Relaxed structures: R-3m YOF(0001) on P4/nmm SrTiN2(001)

6 cells of YOF(0001) on 5 of SrTiN2(001), with [1-210] along [100]; the film is strained by +2.4% and −1.5% in the plane and −0.3% along its normal. The learned potential PET-MAD placed the film on the substrate, for up to three pairs of terminations. DFT then relaxed up to 6 Å on each side of the interface, with the rest of the substrate held and the rest of the film rigid, and the same atoms of each slab alone.

The interface (36 F, 60 N, 36 O, 30 Sr, 30 Ti and 36 Y atoms), relaxed in r2SCAN+rVV10:
228
Lattice="3.877 0 0 0 19.3852 0 0 0 53.76" pbc="T T F"
Sr 0.007 1.942 6.517
Sr 0.007 5.819 6.517
Sr 0.007 9.696 6.517
Sr 0.007 13.573 6.517
Sr 0.007 17.45 6.517
N 1.942 0 6.674
N 1.942 3.877 6.674
N 1.942 7.754 6.674
N 1.942 11.631 6.674
N 1.942 15.508 6.674
Ti 1.94 0.003 8.489
Ti 1.94 3.88 8.489
Ti 1.94 7.757 8.489
Ti 1.94 11.634 8.489
Ti 1.94 15.511 8.489
N 3.875 0.002 9.149
N 3.875 3.879 9.149
N 3.875 7.756 9.149
N 3.875 11.633 9.149
N 3.875 15.51 9.149
N 1.935 1.941 9.151
N 1.935 5.818 9.151
N 1.935 9.695 9.151
N 1.935 13.572 9.151
N 1.935 17.449 9.151
Ti 0 1.94 9.807
Ti 0 5.817 9.807
Ti 0 9.694 9.807
Ti 0 13.571 9.807
Ti 0 17.448 9.807
N 0 1.939 11.635
N 0 5.816 11.635
N 0 9.693 11.635
N 0 13.57 11.635
N 0 17.447 11.635
Sr 1.939 0 11.742
Sr 1.939 3.877 11.742
Sr 1.939 7.754 11.742
Sr 1.939 11.631 11.742
Sr 1.939 15.508 11.742
Sr 0 1.939 14.232
Sr 0 5.816 14.232
Sr 0 9.693 14.232
Sr 0 13.57 14.232
Sr 0 17.447 14.232
N 1.939 0 14.338
N 1.939 3.877 14.338
N 1.939 7.754 14.338
N 1.939 11.631 14.338
N 1.939 15.508 14.338
Ti 1.939 0 16.166
Ti 1.939 3.877 16.166
Ti 1.939 7.754 16.166
Ti 1.939 11.631 16.166
Ti 1.939 15.508 16.166
N 0 0 16.833
N 1.939 1.939 16.833
N 0 3.877 16.833
N 1.939 5.816 16.833
N 0 7.754 16.833
N 1.939 9.693 16.833
N 0 11.631 16.833
N 1.939 13.57 16.833
N 0 15.508 16.833
N 1.939 17.447 16.833
Ti 0 1.939 17.499
Ti 0 5.816 17.499
Ti 0 9.693 17.499
Ti 0 13.57 17.499
Ti 0 17.447 17.499
N 0 1.939 19.328
N 0 5.816 19.328
N 0 9.693 19.328
N 0 13.57 19.328
N 0 17.447 19.328
Sr 1.939 0 19.434
Sr 1.939 3.877 19.434
Sr 1.939 7.754 19.434
Sr 1.939 11.631 19.434
Sr 1.939 15.508 19.434
Sr 0 1.939 21.924
Sr 0 5.816 21.924
Sr 0 9.693 21.924
Sr 0 13.57 21.924
Sr 0 17.447 21.924
N 1.939 0 22.03
N 1.939 3.877 22.03
N 1.939 7.754 22.03
N 1.939 11.631 22.03
N 1.939 15.508 22.03
Ti 1.939 0.001 23.853
Ti 1.933 3.872 23.851
Ti 1.941 7.749 23.853
Ti 1.936 11.633 23.855
Ti 1.939 15.511 23.855
N 0.002 0.008 24.51
N 1.931 1.938 24.541
N 3.868 3.867 24.506
N 1.936 5.802 24.529
N 0.007 7.736 24.52
N 1.94 9.683 24.504
N 3.871 11.628 24.532
N 1.935 13.575 24.5
N 3.877 15.523 24.527
N 1.942 17.458 24.529
Ti 3.86 1.937 25.191
Ti 3.875 5.796 25.184
Ti 0.007 9.681 25.178
Ti 3.867 13.578 25.188
Ti 0.013 17.462 25.194
N 3.818 1.941 27.011
N 0.009 5.765 27
N 0.03 9.662 26.986
N 3.813 13.591 26.993
N 0.065 17.494 27.009
Sr 1.873 0.033 27.104
Sr 2.015 3.863 27.085
Sr 1.813 7.704 27.106
Sr 2.038 11.598 27.137
Sr 1.951 15.557 27.138
F 1.072 0.529 29.533
F 2.737 3.917 29.548
F 1.043 7.26 29.588
F 2.656 16.545 29.551
F 2.718 10.453 29.685
F 1.002 13.501 29.77
Y 2.878 1.73 30.547
Y 0.894 5.034 30.593
Y 0.923 17.819 30.608
Y 2.855 8.279 30.717
Y 0.891 11.446 30.803
Y 2.843 14.597 30.758
O 0.904 2.802 31.116
O 2.889 18.889 31.135
O 2.862 6.075 31.183
O 0.894 9.277 31.301
O 0.865 15.688 31.28
O 2.853 12.459 31.359
O 2.851 1.753 32.81
O 0.913 4.989 32.847
O 2.84 8.216 32.95
O 0.932 17.926 32.88
O 0.906 11.443 33.027
O 2.827 14.685 32.989
Y 0.914 2.806 33.39
Y 2.85 6.032 33.449
Y 2.866 18.972 33.413
Y 0.903 9.265 33.534
Y 0.896 15.759 33.502
Y 2.842 12.512 33.563
F 0.913 0.697 34.477
F 2.85 3.888 34.471
F 0.906 7.099 34.519
F 2.854 16.862 34.518
F 2.845 10.339 34.561
F 0.9 13.608 34.559
F 0.909 2.871 35.883
F 2.847 6.102 35.883
F 0.909 9.333 35.883
F 2.847 12.564 35.883
F 0.909 15.795 35.883
F 2.847 19.026 35.883
Y 0.908 0.715 36.927
Y 2.847 3.946 36.927
Y 0.908 7.177 36.927
Y 2.847 10.408 36.927
Y 0.908 13.639 36.927
Y 2.847 16.869 36.927
O 2.847 1.771 37.476
O 0.908 5.002 37.476
O 2.847 8.233 37.476
O 0.908 11.464 37.476
O 2.847 14.694 37.476
O 0.908 17.925 37.476
O 0.909 0.72 39.194
O 2.848 3.951 39.194
O 0.909 7.182 39.194
O 2.848 10.413 39.194
O 0.909 13.644 39.194
O 2.848 16.875 39.194
Y 2.848 1.776 39.745
Y 0.909 5.007 39.745
Y 2.848 8.238 39.745
Y 0.909 11.469 39.745
Y 2.848 14.7 39.745
Y 0.909 17.93 39.745
F 0.909 2.851 40.788
F 2.847 6.082 40.788
F 0.909 9.313 40.788
F 2.847 12.544 40.788
F 0.909 15.775 40.788
F 2.847 19.006 40.788
F 2.847 1.794 42.142
F 0.909 5.025 42.142
F 2.847 8.256 42.142
F 0.909 11.487 42.142
F 2.847 14.718 42.142
F 0.909 17.949 42.142
Y 0.905 2.885 43.198
Y 2.843 6.116 43.198
Y 0.905 9.347 43.198
Y 2.843 12.578 43.198
Y 0.905 15.808 43.198
Y 2.843 19.039 43.198
O 0.908 0.708 43.754
O 2.846 3.939 43.754
O 0.908 7.17 43.754
O 2.846 10.401 43.754
O 0.908 13.632 43.754
O 2.846 16.863 43.754
O 0.91 2.908 45.438
O 2.848 6.139 45.438
O 0.91 9.37 45.438
O 2.848 12.601 45.438
O 0.91 15.832 45.438
O 2.848 19.062 45.438
Y 0.909 0.728 46.004
Y 2.847 3.959 46.004
Y 0.909 7.189 46.004
Y 2.847 10.42 46.004
Y 0.909 13.651 46.004
Y 2.847 16.882 46.004
F 2.85 1.838 47.062
F 0.911 5.069 47.062
F 2.85 8.3 47.062
F 0.911 11.531 47.062
F 2.85 14.761 47.062
F 0.911 17.992 47.062

The strained slab of R-3m YOF(0001) alone (36 F, 36 O and 36 Y atoms), relaxed in r2SCAN+rVV10:
108
Lattice="3.877 0 0 0 19.3852 0 0 0 30.72" pbc="T T F"
F 0.897 0.606 6.649
F 2.835 3.836 6.65
F 0.897 7.067 6.649
F 2.834 10.298 6.649
F 0.898 13.529 6.649
F 2.835 16.76 6.65
Y 2.834 1.714 7.707
Y 0.896 4.945 7.706
Y 2.834 8.176 7.706
Y 0.897 11.407 7.706
Y 2.834 14.637 7.706
Y 0.896 17.868 7.707
O 0.896 2.766 8.265
O 2.835 5.996 8.265
O 0.896 9.227 8.265
O 2.835 12.458 8.264
O 0.896 15.689 8.265
O 2.835 18.92 8.265
O 0.896 4.967 9.95
O 2.834 8.198 9.95
O 0.896 11.429 9.949
O 2.834 14.659 9.949
O 0.896 17.89 9.95
O 2.834 1.736 9.95
Y 0.896 2.792 10.507
Y 2.835 6.022 10.507
Y 0.895 9.253 10.507
Y 2.835 12.484 10.507
Y 0.895 15.715 10.507
Y 2.834 18.946 10.507
F 0.895 0.65 11.552
F 2.834 3.881 11.552
F 0.895 7.112 11.552
F 2.835 10.342 11.551
F 0.895 13.573 11.551
F 2.834 16.804 11.551
F 0.895 2.852 12.916
F 2.833 6.083 12.916
F 0.895 9.314 12.916
F 2.833 12.544 12.916
F 0.895 15.775 12.916
F 2.833 19.006 12.916
Y 0.895 0.696 13.96
Y 2.833 3.927 13.96
Y 0.895 7.157 13.96
Y 2.833 10.388 13.96
Y 0.895 13.619 13.96
Y 2.833 16.85 13.96
O 2.833 1.752 14.51
O 0.894 4.982 14.51
O 2.833 8.213 14.51
O 0.894 11.444 14.51
O 2.833 14.675 14.51
O 0.894 17.906 14.51
O 0.895 0.701 16.227
O 2.834 3.932 16.227
O 0.895 7.163 16.227
O 2.834 10.393 16.227
O 0.895 13.624 16.227
O 2.834 16.855 16.227
Y 2.834 1.757 16.779
Y 0.895 4.987 16.779
Y 2.834 8.218 16.779
Y 0.895 11.449 16.779
Y 2.834 14.68 16.779
Y 0.895 17.911 16.779
F 0.895 2.832 17.821
F 2.834 6.063 17.821
F 0.895 9.294 17.821
F 2.834 12.524 17.821
F 0.895 15.755 17.821
F 2.834 18.986 17.821
F 2.833 1.775 19.175
F 0.895 5.006 19.175
F 2.833 8.237 19.175
F 0.895 11.467 19.175
F 2.833 14.698 19.175
F 0.895 17.929 19.175
Y 0.891 2.865 20.231
Y 2.83 6.096 20.231
Y 0.891 9.327 20.231
Y 2.83 12.558 20.231
Y 0.891 15.789 20.231
Y 2.83 19.02 20.231
O 0.894 0.689 20.788
O 2.833 3.92 20.788
O 0.894 7.151 20.788
O 2.833 10.382 20.788
O 0.894 13.612 20.788
O 2.833 16.843 20.788
O 0.896 2.889 22.472
O 2.835 6.119 22.472
O 0.896 9.35 22.472
O 2.835 12.581 22.472
O 0.896 15.812 22.472
O 2.835 19.043 22.472
Y 0.895 0.708 23.038
Y 2.834 3.939 23.038
Y 0.895 7.17 23.038
Y 2.834 10.401 23.038
Y 0.895 13.632 23.038
Y 2.834 16.863 23.038
F 2.836 1.819 24.095
F 0.898 5.049 24.095
F 2.836 8.28 24.095
F 0.898 11.511 24.095
F 2.836 14.742 24.095
F 0.898 17.973 24.095
